Crystal record: V5RhIn2 (P-4m2)

This crystal was built from V5RhGa2 (P-4m2; itself a constructed crystal) by replacing Ga by In.

How was it computed?
Structure relaxed by r2SCAN in the program VASP. Also run on that structure: v2-sregTM (VASP). Relaxed separately: PBEsol (VASP) and the machine-learned potential MACE-MPA-0.

Computing times, on virtual CPUs of a shared Intel Xeon server
Method | k-points | One run
r2SCAN (VASP) | 7×7×7 | 4.4 min on 4 CPUs
PBEsol (VASP) | 7×7×7 | 3 min on 1 CPU
v2-sregTM (VASP) | 7×7×7 | 2.8 min on 2 CPUs
MS2 (VASP) | 7×7×7 | 4.9 min on 2 CPUs
MACE-MPA-0 | n/a | under 1 s on 1 CPU
One run is the wall time to compute the 8-atom cell from scratch, at fixed geometry with those k-points, plus any analysis of its bands, orbitals and charges, which differs between methods.

Optical values are for the mean permittivity over polarisations, from direct transitions, broadened by 0.1 eV or more, and lack excitons, local fields and phonons. They have a k-mesh of their own (12×12×12), which can leave them a few per cent off. Free electrons have Gaussian fillings of 0.2 eV here, and an assumed damping of 0.1 eV. In tests on known metals, the reflectance of orange or red light was typically 5 points off, but up to 30 in coloured ones such as copper and gold. In tests on known crystals, the index and extinction at 193 nm were typically 0.1 off, and at times 0.6. v2-sregTM is a simplified and regularised form of Tao and Mo's meta-GGA. The density of states is a broadened average over interpolated bands, and can be 20% or more from the value at the Fermi level itself.

Where are the atoms?
data_V5RhIn2
_symmetry_space_group_name_H-M 'P-4m2'
_symmetry_Int_Tables_number 115
_cell_length_a 4.915
_cell_length_b 4.915
_cell_length_c 4.98
_cell_angle_alpha 90
_cell_angle_beta 90
_cell_angle_gamma 90
loop_
_atom_site_label
_atom_site_fract_x
_atom_site_fract_y
_atom_site_fract_z
V1 0 0 0
V2 0.2545 0.5 0.2399
In1 0.5 0 0.2552
Rh1 0 0 0.5

What does the calculation predict?
Property | r2SCAN | PBEsol | MACE-MPA-0 | v2-sregTM
Formation energy (eV/atom) | −0.059 | −0.031 | 0.022 | n/a
Volume per atom (Å³) | 15.04 | 14.69 | 15.29 | n/a
Reflectance at 589 nm (%) | 60.7 | 60.7 | n/a | 60.2
Refractive index at 589 nm | 3.13 | 3.18 | n/a | 3.11
Extinction coefficient at 193 nm | 1.97 | 1.97 | n/a | 1.85
Bulk modulus (GPa) | n/a | n/a | 129 | n/a
Density of states at E_F (states/eV per atom) | 0.62 | 0.77 | n/a | 0.71

It has no band gap in r2SCAN, and the states at the Fermi level are mainly V d.

What is known of its stability?
At 0 K, MACE-MPA-0 finds no imaginary vibration in a supercell of 64 atoms.